Relaxed point defects in Sc11Nb3O24 (P1)

Each is one defect in a periodic cell, named by the atoms that it adds and removes. Nearby atoms may have rearranged, and its site needn't be the most stable one. Unless it was free, the lattice is the bulk crystal's, which may come from another functional.

Sn in place of one Sc atom (Nb9O72Sc32Sn, atomic moments summing to 0.9 μB), loosely relaxed in r2SCAN:
114
Lattice="-5.4418 1.8751 7.3141 -7.893 5.6391 -7.2806 -10.2629 -7.5131 -0.0035" pbc="T T T"
Sc -10.854 3.172 -6.797
O -16.723 -0.478 -6.49
Sc -12.835 0.604 -5.974
O -9.071 3.822 -5.876
Sc -15.195 -1.708 -5.726
O -11.094 1.682 -5.31
Nb -7.413 3.018 -5.19
O -11.597 4.269 -5.185
Sc -17.729 0.108 -4.736
Sc -9.884 0.152 -4.689
O -13.657 -0.693 -4.563
O -13.616 2.067 -4.57
Sc -9.824 5.318 -4.453
O -16.175 1.48 -4.338
O -8.313 1.496 -4.34
O -16.173 -1.122 -3.968
Sc -11.828 2.818 -3.699
O -7.689 4.042 -3.575
O -11.001 -0.961 -3.23
O -18.845 -0.948 -3.233
Sc -14.764 0.347 -3.222
Sc -6.898 0.359 -3.221
O -12.838 -3.233 -2.772
O -10.423 4.265 -2.772
O -18.274 1.642 -2.577
O -10.414 1.594 -2.618
Sc -8.98 -2.152 -2.362
Sc -16.841 -2.137 -2.352
O -5.133 1.039 -2.253
O -15.273 -3.669 -2.247
O -12.924 3.794 -2.181
Sc -11.243 -4.541 -2.083
O -13.019 1.044 -2.149
Sc -16.755 2.979 -2.07
Sc -8.861 2.975 -2.078
O -14.918 -1.179 -1.6
O -7.069 -1.176 -1.619
Nb -19.173 0.18 -1.596
Nb -11.278 0.17 -1.587
Nb -3.451 0.201 -1.618
O -7.667 1.414 -1.56
O -12.616 6.363 -1.622
O -15.537 1.434 -1.537
Nb -13.806 -2.713 -1.099
O -17.488 -0.694 -0.953
Nb -11.401 4.854 -1.025
O -9.749 -3.52 -0.948
O -9.639 -0.732 -0.929
O -15.234 4.003 -0.905
O -7.338 4.001 -0.945
Sn -13.804 2.497 -0.823
Sc -5.91 2.466 -0.841
O -20.106 -1.377 -0.701
O -12.281 -1.409 -0.728
O -4.442 -1.381 -0.735
O -12.315 -3.938 -0.357
O -9.866 3.519 -0.36
O -17.791 3.597 -0.332
Sc -15.762 -0.047 0.046
Sc -7.862 0.008 0.01
O -11.578 1.125 0.116
O -19.468 1.186 0.101
O -3.752 1.189 0.073
O -14.886 -3.681 0.281
O -7.021 -3.692 0.284
O -12.517 3.723 0.316
Sc -18.693 -2.531 0.492
Sc -10.813 -2.516 0.496
O -14.288 1.44 0.805
O -6.437 1.426 0.804
O -6.43 -1.234 1.042
O -11.895 6.241 1.008
O -14.292 -1.212 1.071
Sc -12.803 -5.053 1.315
Sc -10.415 2.477 1.309
O -11.36 -6.553 1.404
O -16.889 -1.783 1.381
O -9.041 -1.819 1.416
O -16.81 0.98 1.442
O -8.956 0.96 1.426
Sc -12.766 0.171 1.619
Sc -4.917 0.193 1.58
O -11.058 -3.981 1.984
O -8.66 3.537 2.002
Nb -15.25 -2.632 2.107
Nb -7.384 -2.622 2.111
O -19.413 -1.386 2.12
O -11.554 -1.387 2.116
Sc -7.442 1.995 2.567
O -13.584 -3.55 2.68
O -3.376 1.187 2.728
O -11.193 3.949 2.7
Sc -17.65 -0.324 2.824
Sc -9.788 -0.317 2.824
O -11.231 1.18 2.751
O -16.146 -4.149 2.952
O -13.775 0.768 3.343
O -5.909 0.752 3.312
Sc -11.821 -2.866 3.587
Sc -9.423 4.652 3.59
O -15.568 -1.602 3.734
O -7.703 -1.612 3.743
Sc -14.74 -5.309 4.102
O -8.543 0.91 4.078
O -10.425 -1.344 4.544
O -7.985 3.505 4.717
Sc -6.578 -0.222 4.937
O -12.965 -4.596 5.052
O -12.858 -1.793 5.067
O -15.509 -4.21 5.745
Nb -11.4 -0.824 6.224
O -7.266 1.15 6.397
Sc -13.741 -3.188 6.469
Sc -5.452 1.858 7.299

Zr in place of one Nb atom (Nb8O72Sc33Zr, charge -1), loosely relaxed in r2SCAN:
114
Lattice="-5.4418 1.8751 7.3141 -7.893 5.6391 -7.2806 -10.2629 -7.5131 -0.0035" pbc="T T T"
Sc -10.852 3.146 -6.807
O -16.714 -0.466 -6.485
Sc -12.826 0.597 -5.97
O -9.075 3.812 -5.876
Sc -15.189 -1.717 -5.731
O -11.086 1.67 -5.302
Nb -7.42 2.983 -5.224
O -11.597 4.265 -5.197
Sc -17.717 0.111 -4.724
O -13.651 -0.706 -4.569
O -13.622 2.062 -4.591
Sc -9.812 5.302 -4.46
O -16.177 1.493 -4.324
O -8.331 1.521 -4.257
O -16.165 -1.117 -3.966
Sc -11.832 2.813 -3.694
O -7.68 4.046 -3.582
O -10.982 -0.971 -3.23
O -18.847 -0.948 -3.225
Sc -14.752 0.359 -3.219
Sc -6.888 0.372 -3.207
O -12.829 -3.243 -2.767
O -10.403 4.246 -2.801
O -18.271 1.642 -2.569
O -10.422 1.617 -2.573
Sc -16.844 -2.142 -2.363
Sc -8.992 -2.136 -2.348
O -15.27 -3.671 -2.243
O -13.002 1.006 -2.218
O -5.127 1.043 -2.231
O -12.911 3.815 -2.227
Sc -11.234 -4.546 -2.082
Sc -16.71 2.967 -2.061
Sc -8.836 2.973 -2.111
O -14.903 -1.183 -1.598
O -7.063 -1.184 -1.599
Nb -19.156 0.175 -1.58
Nb -11.31 0.186 -1.603
Nb -3.441 0.182 -1.612
O -12.603 6.367 -1.612
O -15.523 1.421 -1.546
O -7.656 1.416 -1.539
Nb -13.801 -2.716 -1.103
O -17.467 -0.678 -0.955
Zr -11.395 4.813 -1.044
O -9.746 -3.521 -0.944
O -9.648 -0.723 -0.927
O -15.227 3.993 -0.915
O -7.336 4.004 -0.946
Sc -13.77 2.467 -0.816
Sc -5.901 2.465 -0.826
O -12.287 -1.419 -0.72
O -4.45 -1.392 -0.732
O -20.075 -1.357 -0.647
O -12.311 -3.95 -0.354
O -9.868 3.533 -0.338
O -17.784 3.587 -0.33
Sc -15.718 0.004 0.025
Sc -7.871 0.01 0.013
Sc -13.331 7.503 0.022
O -11.606 1.137 0.105
O -19.473 1.212 0.099
O -3.756 1.183 0.086
O -14.882 -3.677 0.285
O -7.022 -3.666 0.27
O -12.516 3.743 0.389
Sc -18.683 -2.54 0.505
Sc -10.818 -2.512 0.493
O -14.302 1.429 0.842
O -6.44 1.442 0.822
O -14.3 -1.209 1.092
O -6.446 -1.197 1.09
O -11.896 6.262 1.052
Sc -12.801 -5.061 1.319
Sc -10.429 2.47 1.321
O -11.35 -6.554 1.405
O -16.903 -1.819 1.407
O -9.047 -1.827 1.413
O -16.818 0.961 1.437
O -8.962 0.956 1.428
Sc -12.785 0.183 1.62
Sc -4.918 0.195 1.596
O -11.053 -3.985 1.984
O -8.671 3.525 2.018
Nb -15.249 -2.63 2.112
Nb -7.383 -2.611 2.111
O -19.416 -1.398 2.139
O -11.56 -1.388 2.115
Sc -15.304 2.006 2.601
Sc -7.444 1.991 2.584
O -13.58 -3.561 2.676
O -3.371 1.179 2.743
O -11.198 3.927 2.734
Sc -17.65 -0.331 2.828
Sc -9.796 -0.323 2.817
O -11.239 1.175 2.754
O -16.146 -4.148 2.977
O -5.915 0.753 3.333
O -13.759 0.774 3.366
Sc -11.816 -2.878 3.586
Sc -9.43 4.638 3.605
O -15.558 -1.604 3.741
O -7.705 -1.595 3.736
Sc -14.743 -5.315 4.115
O -8.59 0.927 4.074
O -10.417 -1.36 4.535
O -7.978 3.497 4.734
Sc -6.526 -0.275 4.97
O -12.958 -4.607 5.056
O -12.859 -1.798 5.051
O -15.495 -4.206 5.756
Nb -11.388 -0.84 6.197
O -7.259 1.144 6.401
Sc -13.724 -3.184 6.471

Zr in place of one Nb atom (Nb8O72Sc33Zr, charge +1), loosely relaxed in r2SCAN:
114
Lattice="-5.4418 1.8751 7.3141 -7.893 5.6391 -7.2806 -10.2629 -7.5131 -0.0035" pbc="T T T"
Sc -10.827 3.133 -6.729
O -16.709 -0.523 -6.526
Sc -12.869 0.531 -6.012
O -9.029 3.897 -5.877
Sc -15.222 -1.738 -5.668
O -11.127 1.627 -5.29
Nb -7.473 2.937 -5.123
O -11.513 4.23 -4.968
Sc -17.707 0.143 -4.835
O -13.679 -0.737 -4.575
O -13.681 1.969 -4.617
Sc -9.76 5.41 -4.47
O -16.207 1.483 -4.35
O -8.38 1.508 -4.216
O -16.201 -1.14 -3.976
Sc -12.018 2.643 -3.685
O -7.786 4.07 -3.532
O -18.799 -0.802 -3.351
O -11.004 -0.874 -3.263
Sc -14.773 0.348 -3.234
Sc -6.905 0.335 -3.177
O -12.856 -3.21 -2.77
O -18.254 1.749 -2.571
O -10.492 1.827 -2.487
Sc -8.963 -2.144 -2.361
O -10.117 4.94 -2.351
Sc -16.827 -2.173 -2.349
O -13.005 1.033 -2.262
O -15.268 -3.683 -2.21
O -5.129 1.002 -2.244
O -12.817 3.811 -2.155
Sc -11.251 -4.519 -2.083
Sc -16.676 3.034 -2.032
Sc -8.821 2.97 -1.979
Nb -19.076 0.288 -1.715
O -14.924 -1.178 -1.633
O -7.052 -1.183 -1.602
Nb -11.289 0.222 -1.601
Nb -3.432 0.185 -1.6
O -15.548 1.425 -1.562
O -12.646 6.365 -1.611
O -7.657 1.416 -1.517
O -20.021 -1.647 -1.232
Nb -13.815 -2.685 -1.068
O -9.743 -3.508 -0.953
O -17.511 -0.725 -0.992
O -9.634 -0.681 -0.976
O -15.213 4.017 -0.892
O -7.308 3.96 -0.894
O -12.268 -1.37 -0.75
Sc -13.797 2.419 -0.812
Sc -5.841 2.406 -0.796
Zr -11.607 4.813 -0.799
O -4.397 -1.398 -0.636
O -12.306 -3.9 -0.361
O -17.78 3.57 -0.316
O -9.94 3.569 -0.252
Sc -15.757 -0.042 0.003
Sc -7.865 -0.023 0.034
O -19.486 0.983 0.085
O -11.626 1.158 0.107
O -3.787 1.192 0.076
O -7.011 -3.757 0.273
O -14.855 -3.718 0.311
Sc -10.824 -2.491 0.467
O -12.674 3.658 0.531
Sc -18.63 -2.623 0.556
O -14.337 1.358 0.812
O -6.425 1.36 0.831
O -11.825 6.134 0.917
O -14.277 -1.281 0.992
O -6.392 -1.304 1.031
O -11.38 -6.518 1.349
Sc -12.842 -5.008 1.302
O -16.889 -1.809 1.393
O -9.024 -1.786 1.369
O -16.846 0.939 1.404
O -8.962 0.959 1.432
Sc -10.427 2.455 1.367
Sc -4.884 0.132 1.603
Sc -12.792 0.171 1.586
O -11.062 -3.946 1.966
Nb -15.246 -2.638 2.121
Nb -7.428 -2.642 2.08
O -19.431 -1.429 2.071
O -11.537 -1.363 2.102
O -8.651 3.507 2.056
Sc -15.318 1.962 2.535
Sc -7.42 1.954 2.574
O -13.572 -3.517 2.703
O -3.374 1.205 2.704
Sc -17.658 -0.331 2.825
Sc -9.803 -0.294 2.834
O -11.25 1.179 2.768
O -11.209 3.981 2.763
O -16.137 -4.166 2.944
O -5.891 0.719 3.318
O -13.767 0.757 3.338
Sc -11.816 -2.799 3.553
Sc -9.417 4.648 3.628
O -15.582 -1.57 3.722
O -7.651 -1.631 3.722
Sc -14.745 -5.34 4.111
O -8.541 0.9 4.09
O -10.404 -1.294 4.57
O -7.983 3.515 4.765
O -12.953 -4.63 5.047
Sc -6.567 -0.242 4.954
O -12.846 -1.789 5.067
O -15.504 -4.193 5.725
Nb -11.376 -0.83 6.257
Sc -13.752 -3.193 6.428
O -7.254 1.162 6.394
Sc -5.46 1.866 7.278

Zr in place of one Nb atom (Nb8O72Sc33Zr, charge +3), loosely relaxed in r2SCAN:
114
Lattice="-5.4418 1.8751 7.3141 -7.893 5.6391 -7.2806 -10.2629 -7.5131 -0.0035" pbc="T T T"
Sc -10.782 3.218 -6.847
O -16.742 -0.53 -6.504
Sc -12.862 0.651 -5.963
O -9.007 3.932 -5.9
Sc -15.196 -1.75 -5.786
O -11.093 1.742 -5.352
Nb -7.398 3.009 -5.169
O -11.517 4.362 -5.228
Sc -17.722 0.09 -4.783
O -13.704 -0.701 -4.613
Sc -9.808 5.415 -4.482
O -16.169 1.452 -4.384
O -8.272 1.452 -4.405
O -13.558 2.004 -4.334
O -16.204 -1.187 -4.019
Sc -11.752 2.967 -3.783
O -7.754 4.017 -3.55
O -18.794 -0.945 -3.239
O -10.926 -0.914 -3.247
Sc -14.874 0.215 -3.247
Sc -6.942 0.306 -3.158
O -12.88 -3.176 -2.734
O -10.432 1.761 -2.719
O -10.441 4.421 -2.734
O -18.239 1.649 -2.538
Sc -16.987 -2.113 -2.371
Sc -8.887 -2.271 -2.315
O -15.298 -3.745 -2.221
O -5.188 0.968 -2.198
Sc -8.876 3.027 -2.066
O -12.817 3.73 -2.143
Sc -11.247 -4.477 -1.988
O -13.048 0.127 -1.99
Sc -16.655 2.95 -2.03
O -15.181 -1.263 -1.624
O -7.062 -1.222 -1.576
Nb -19.183 0.231 -1.611
Nb -3.449 0.216 -1.641
O -15.393 1.396 -1.581
O -12.563 6.305 -1.615
Zr -10.955 0.289 -1.539
O -7.806 1.363 -1.531
Nb -14.008 -2.732 -1.102
O -12.729 -0.942 -1.106
Nb -11.403 4.843 -0.993
O -9.671 -3.633 -0.874
O -17.598 -0.731 -0.872
O -15.157 3.963 -0.857
O -7.359 3.988 -0.934
O -9.644 -0.983 -0.804
Sc -5.983 2.413 -0.835
O -20.143 -1.358 -0.673
O -4.414 -1.381 -0.736
Sc -13.755 2.479 -0.69
O -12.307 -3.545 -0.298
O -17.731 3.579 -0.343
O -9.924 3.594 -0.34
Sc -15.783 -0.042 0.047
Sc -13.393 7.462 0.036
Sc -7.849 -0.117 0.096
O -19.541 1.243 0.051
O -3.7 1.211 0.054
O -11.736 1.255 0.08
O -14.917 -3.794 0.326
O -6.904 -3.721 0.373
O -12.47 3.797 0.37
Sc -18.635 -2.451 0.49
Sc -10.574 -2.557 0.608
O -6.465 1.357 0.8
O -14.242 -1.322 0.881
O -14.369 1.368 0.871
O -11.866 6.201 0.965
O -6.337 -1.288 1.093
O -11.388 -6.472 1.348
Sc -12.828 -4.938 1.275
Sc -10.46 2.526 1.34
O -16.827 -1.694 1.414
O -16.877 1.025 1.414
O -9.018 0.987 1.362
O -8.909 -1.755 1.522
Sc -12.808 0.197 1.611
Sc -4.882 0.24 1.569
O -11.015 -3.968 2.015
O -11.517 -1.351 2.034
O -8.64 3.555 1.983
Nb -15.235 -2.652 2.129
O -19.369 -1.368 2.112
Nb -7.257 -2.663 2.197
Sc -7.457 1.986 2.531
Sc -15.344 2.052 2.572
O -13.527 -3.429 2.676
O -11.283 1.205 2.74
O -3.375 1.29 2.695
O -11.151 4.02 2.741
Sc -9.803 -0.264 2.831
O -16.126 -4.176 2.88
Sc -17.647 -0.264 2.859
O -5.904 0.738 3.332
O -13.781 0.721 3.386
Sc -11.752 -2.811 3.583
Sc -9.365 4.695 3.563
O -7.606 -1.652 3.814
O -15.559 -1.642 3.79
O -8.591 0.974 4.02
Sc -14.782 -5.327 4.119
O -10.376 -1.346 4.532
O -7.975 3.559 4.763
O -12.985 -4.656 5.013
Sc -6.495 -0.322 4.964
O -12.784 -1.845 5.12
O -15.541 -4.237 5.744
Nb -11.317 -0.848 6.252
O -7.266 1.086 6.349
Sc -13.66 -3.264 6.491

Zr in place of one Nb atom (Nb8O72Sc33Zr, atomic moments summing to 0.9 μB), loosely relaxed in r2SCAN:
114
Lattice="-5.4418 1.8751 7.3141 -7.893 5.6391 -7.2806 -10.2629 -7.5131 -0.0035" pbc="T T T"
Sc -18.145 -1.871 -7.274
Sc -10.846 3.132 -6.808
O -16.716 -0.433 -6.464
Sc -12.844 0.595 -5.996
O -9.062 3.824 -5.897
Sc -15.194 -1.686 -5.685
O -11.097 1.657 -5.34
Nb -7.404 3.03 -5.197
O -11.58 4.254 -5.185
Sc -17.714 0.137 -4.704
Sc -9.869 0.155 -4.675
O -13.616 2.059 -4.632
O -13.636 -0.698 -4.544
Sc -9.81 5.307 -4.477
O -8.277 1.488 -4.362
O -16.162 1.503 -4.283
O -16.17 -1.103 -3.936
Sc -11.851 2.747 -3.696
O -7.728 4.04 -3.563
O -10.923 -1.027 -3.263
O -18.852 -0.956 -3.226
Sc -14.734 0.372 -3.189
Sc -6.874 0.367 -3.215
O -12.823 -3.261 -2.79
O -10.435 4.288 -2.762
O -10.375 1.63 -2.692
O -18.269 1.622 -2.579
Sc -9.007 -2.139 -2.355
O -15.283 -3.68 -2.268
Sc -16.838 -2.152 -2.338
O -13.006 1.146 -2.272
O -5.119 1.045 -2.24
O -12.873 3.872 -2.241
Sc -11.226 -4.579 -2.098
Sc -8.862 2.95 -2.096
Sc -16.692 2.963 -2.074
O -14.912 -1.197 -1.581
O -7.037 -1.182 -1.613
Nb -19.168 0.184 -1.605
Zr -11.311 0.171 -1.603
Nb -3.438 0.178 -1.616
O -7.664 1.412 -1.553
O -12.519 6.345 -1.577
O -15.533 1.407 -1.517
Nb -13.781 -2.741 -1.128
Nb -11.4 4.811 -1.105
O -9.745 -3.549 -0.95
O -9.631 -0.797 -0.88
O -17.515 -0.719 -0.924
O -15.216 3.993 -0.929
O -7.353 3.988 -0.937
Sc -13.733 2.469 -0.809
Sc -5.904 2.467 -0.833
O -20.153 -1.399 -0.717
O -12.331 -1.439 -0.671
O -4.427 -1.406 -0.742
O -12.302 -3.98 -0.378
O -17.781 3.569 -0.354
O -9.922 3.564 -0.356
Sc -15.737 -0.018 0.027
Sc -7.868 -0.011 -0.001
O -19.483 1.173 0.104
O -11.715 1.246 0.139
O -3.743 1.163 0.084
O -14.864 -3.675 0.273
O -7.011 -3.677 0.265
O -12.489 3.873 0.285
Sc -18.687 -2.515 0.492
Sc -10.809 -2.506 0.467
O -14.335 1.449 0.845
O -6.433 1.435 0.818
O -14.327 -1.172 1.15
O -6.442 -1.201 1.08
O -11.893 6.325 1.113
Sc -12.801 -5.055 1.308
Sc -10.429 2.458 1.319
O -11.345 -6.55 1.412
O -16.906 -1.823 1.41
O -9.051 -1.849 1.44
O -16.83 0.971 1.413
O -8.968 0.956 1.404
Sc -12.785 0.19 1.619
Sc -4.91 0.179 1.595
O -11.057 -3.982 1.977
O -8.658 3.529 1.983
Nb -15.248 -2.627 2.106
Nb -7.38 -2.614 2.1
O -19.42 -1.385 2.114
O -11.561 -1.381 2.106
Sc -7.435 1.998 2.58
O -13.588 -3.589 2.685
O -3.36 1.17 2.736
O -11.188 3.938 2.695
Sc -17.631 -0.327 2.827
Sc -9.784 -0.329 2.817
O -11.214 1.171 2.767
O -16.149 -4.15 2.979
O -5.884 0.766 3.347
O -13.736 0.782 3.371
Sc -11.816 -2.868 3.566
Sc -9.419 4.638 3.58
O -15.54 -1.641 3.75
O -7.666 -1.6 3.733
Sc -14.721 -5.281 4.08
O -8.564 0.908 4.066
O -10.402 -1.376 4.518
O -7.984 3.484 4.708
O -12.846 -1.802 5.048
Sc -6.543 -0.264 4.96
O -12.958 -4.603 5.056
O -15.487 -4.236 5.754
Nb -11.381 -0.849 6.179
O -7.221 1.165 6.372
Sc -13.728 -3.179 6.474

Zr in place of one Nb atom (Nb8O72Sc33Zr, charge +2, atomic moments summing to 0.9 μB), loosely relaxed in r2SCAN:
114
Lattice="-5.4418 1.8751 7.3141 -7.893 5.6391 -7.2806 -10.2629 -7.5131 -0.0035" pbc="T T T"
Sc -10.784 3.208 -6.829
O -16.737 -0.545 -6.519
Sc -12.855 0.644 -5.953
O -9.01 3.924 -5.888
Sc -15.187 -1.756 -5.793
O -11.1 1.739 -5.339
Nb -7.405 3 -5.166
O -11.515 4.364 -5.222
Sc -17.718 0.078 -4.796
O -13.693 -0.696 -4.599
Sc -9.802 5.414 -4.483
O -16.163 1.434 -4.411
O -8.266 1.438 -4.424
O -13.571 1.996 -4.32
O -16.209 -1.206 -4.029
Sc -11.763 2.975 -3.777
O -7.755 4.014 -3.548
Sc -14.894 0.215 -3.272
O -18.795 -0.936 -3.239
O -10.943 -0.893 -3.224
Sc -6.941 0.303 -3.171
O -12.886 -3.177 -2.717
O -10.418 1.795 -2.732
O -10.446 4.439 -2.724
O -18.231 1.656 -2.535
Sc -16.986 -2.11 -2.375
Sc -8.907 -2.25 -2.327
O -15.314 -3.752 -2.216
O -5.192 0.96 -2.193
O -12.82 3.735 -2.134
Sc -11.259 -4.472 -1.974
O -13.055 0.082 -1.972
Sc -16.653 2.957 -2.016
Sc -8.876 3.049 -2.045
O -15.167 -1.267 -1.629
O -7.061 -1.221 -1.571
Nb -19.177 0.23 -1.604
Nb -3.446 0.214 -1.639
O -15.36 1.404 -1.593
O -12.56 6.313 -1.622
Zr -10.908 0.312 -1.549
O -7.824 1.365 -1.539
O -12.71 -0.945 -1.161
Nb -14.029 -2.747 -1.085
Nb -11.404 4.862 -0.983
O -9.689 -3.62 -0.874
O -17.579 -0.716 -0.888
O -15.165 3.978 -0.854
O -7.36 3.993 -0.928
O -9.625 -0.973 -0.793
Sc -5.986 2.403 -0.844
O -20.127 -1.355 -0.671
O -4.406 -1.387 -0.738
Sc -13.754 2.504 -0.669
O -12.309 -3.537 -0.28
O -17.733 3.578 -0.339
O -9.929 3.603 -0.33
Sc -15.777 -0.036 0.047
O -3.693 1.213 0.049
Sc -7.845 -0.116 0.101
O -19.522 1.235 0.06
O -11.761 1.245 0.051
O -14.936 -3.806 0.324
O -6.912 -3.72 0.368
O -12.468 3.802 0.38
Sc -18.628 -2.452 0.506
Sc -10.577 -2.561 0.627
O -14.213 -1.352 0.839
O -6.469 1.341 0.787
O -14.37 1.357 0.866
O -11.861 6.188 0.952
O -6.331 -1.297 1.103
O -11.383 -6.478 1.346
Sc -12.826 -4.945 1.289
Sc -10.469 2.529 1.343
O -16.818 -1.696 1.411
O -16.869 1.015 1.422
O -9.025 0.985 1.353
O -8.91 -1.758 1.542
Sc -12.814 0.196 1.625
Sc -4.88 0.242 1.567
O -11.018 -3.975 2.026
O -11.517 -1.356 2.042
O -8.646 3.556 1.991
Nb -15.242 -2.655 2.129
O -19.358 -1.367 2.122
Nb -7.263 -2.665 2.192
Sc -7.465 1.982 2.525
Sc -15.349 2.036 2.582
O -13.538 -3.442 2.688
O -11.283 1.214 2.726
O -3.37 1.285 2.693
O -11.159 4.021 2.75
O -16.117 -4.193 2.831
Sc -9.811 -0.253 2.828
Sc -17.634 -0.265 2.874
O -5.901 0.744 3.326
O -13.781 0.711 3.38
Sc -11.756 -2.818 3.593
Sc -9.369 4.699 3.57
O -15.573 -1.652 3.781
O -7.602 -1.664 3.815
O -8.583 0.972 4.02
Sc -14.775 -5.312 4.105
O -10.378 -1.339 4.54
O -7.977 3.558 4.752
O -12.979 -4.646 5.02
Sc -6.509 -0.301 4.956
O -12.796 -1.837 5.121
O -15.544 -4.224 5.722
Nb -11.322 -0.844 6.252
O -7.257 1.107 6.343
Sc -13.674 -3.257 6.484
Sc -5.492 1.831 7.303

Ca in place of one Sc atom (CaNb9O72Sc32, charge -1), loosely relaxed in r2SCAN:
114
Lattice="-5.4418 1.8751 7.3141 -7.893 5.6391 -7.2806 -10.2629 -7.5131 -0.0035" pbc="T T T"
Sc -10.865 3.109 -6.81
O -16.726 -0.387 -6.46
Sc -12.848 0.584 -5.977
O -9.067 3.791 -5.898
Sc -15.215 -1.654 -5.673
O -11.083 1.642 -5.319
Nb -7.398 3.038 -5.187
O -11.583 4.255 -5.192
Sc -17.738 0.142 -4.694
O -13.686 -0.691 -4.553
O -13.613 2.082 -4.618
Sc -9.813 5.31 -4.503
O -16.183 1.516 -4.307
O -8.307 1.5 -4.325
O -16.203 -1.084 -3.911
Sc -11.83 2.754 -3.737
O -7.686 4.03 -3.536
O -18.886 -0.96 -3.221
O -10.932 -1.017 -3.22
Sc -14.793 0.354 -3.173
Sc -6.87 0.369 -3.228
O -12.838 -3.228 -2.755
O -10.368 4.23 -2.815
O -18.285 1.613 -2.585
O -10.397 1.61 -2.58
O -12.946 0.911 -2.353
Sc -16.839 -2.16 -2.317
Sc -9 -2.125 -2.342
O -12.827 3.923 -2.32
O -15.262 -3.678 -2.222
O -5.114 1.039 -2.239
Sc -11.243 -4.544 -2.085
Sc -8.805 2.932 -2.09
Sc -16.678 2.966 -2.065
O -14.941 -1.203 -1.573
O -7.044 -1.188 -1.586
Nb -19.176 0.191 -1.6
Nb -11.317 0.179 -1.618
Nb -3.429 0.178 -1.612
O -15.625 1.348 -1.535
O -7.64 1.392 -1.548
O -12.51 6.348 -1.541
Nb -11.367 4.789 -1.182
Nb -13.81 -2.714 -1.059
O -15.293 4.081 -0.975
O -9.752 -3.521 -0.943
O -17.566 -0.771 -0.889
O -9.646 -0.73 -0.914
O -7.323 3.969 -0.914
Ca -13.68 2.443 -0.769
Sc -5.877 2.434 -0.815
O -20.193 -1.397 -0.702
O -12.27 -1.422 -0.726
O -4.423 -1.408 -0.749
O -12.309 -3.954 -0.354
O -9.866 3.558 -0.398
O -17.801 3.559 -0.338
Sc -10.244 -7.482 0.008
Sc -7.872 -0.008 0.021
Sc -15.755 -0.019 0.051
O -19.497 1.18 0.096
O -11.642 1.17 0.084
O -3.764 1.163 0.09
O -14.866 -3.736 0.307
O -7.02 -3.666 0.266
O -12.314 3.948 0.326
Sc -18.678 -2.492 0.478
Sc -10.808 -2.501 0.487
O -6.441 1.427 0.833
O -14.374 1.285 0.937
O -14.252 -1.315 1.026
O -6.432 -1.195 1.089
Sc -12.825 -5.048 1.316
Sc -10.43 2.501 1.296
O -11.962 6.434 1.259
O -11.358 -6.541 1.406
O -16.896 -1.806 1.432
O -9.038 -1.803 1.405
O -16.877 0.955 1.444
O -8.968 0.979 1.413
Sc -12.791 0.172 1.622
Sc -4.922 0.189 1.618
O -11.071 -3.976 1.98
O -8.674 3.549 1.987
Nb -15.251 -2.629 2.117
Nb -7.378 -2.611 2.104
O -19.434 -1.374 2.114
O -11.556 -1.389 2.116
Sc -15.296 1.973 2.608
Sc -7.45 2.007 2.578
O -13.596 -3.602 2.717
O -11.228 1.187 2.721
O -3.366 1.168 2.746
O -11.196 3.931 2.739
Sc -17.686 -0.311 2.84
Sc -9.792 -0.312 2.807
O -16.157 -4.147 2.966
O -13.72 0.767 3.396
O -5.895 0.791 3.359
Sc -11.821 -2.866 3.574
Sc -9.42 4.654 3.596
O -7.675 -1.585 3.717
O -15.522 -1.628 3.75
Sc -14.729 -5.275 4.089
O -8.576 0.92 4.069
O -10.405 -1.374 4.52
O -7.985 3.505 4.711
O -12.852 -1.801 5.049
Sc -6.547 -0.255 4.966
O -12.972 -4.607 5.07
O -15.494 -4.208 5.746
Nb -11.378 -0.847 6.181
O -7.203 1.22 6.367
Sc -13.733 -3.165 6.474
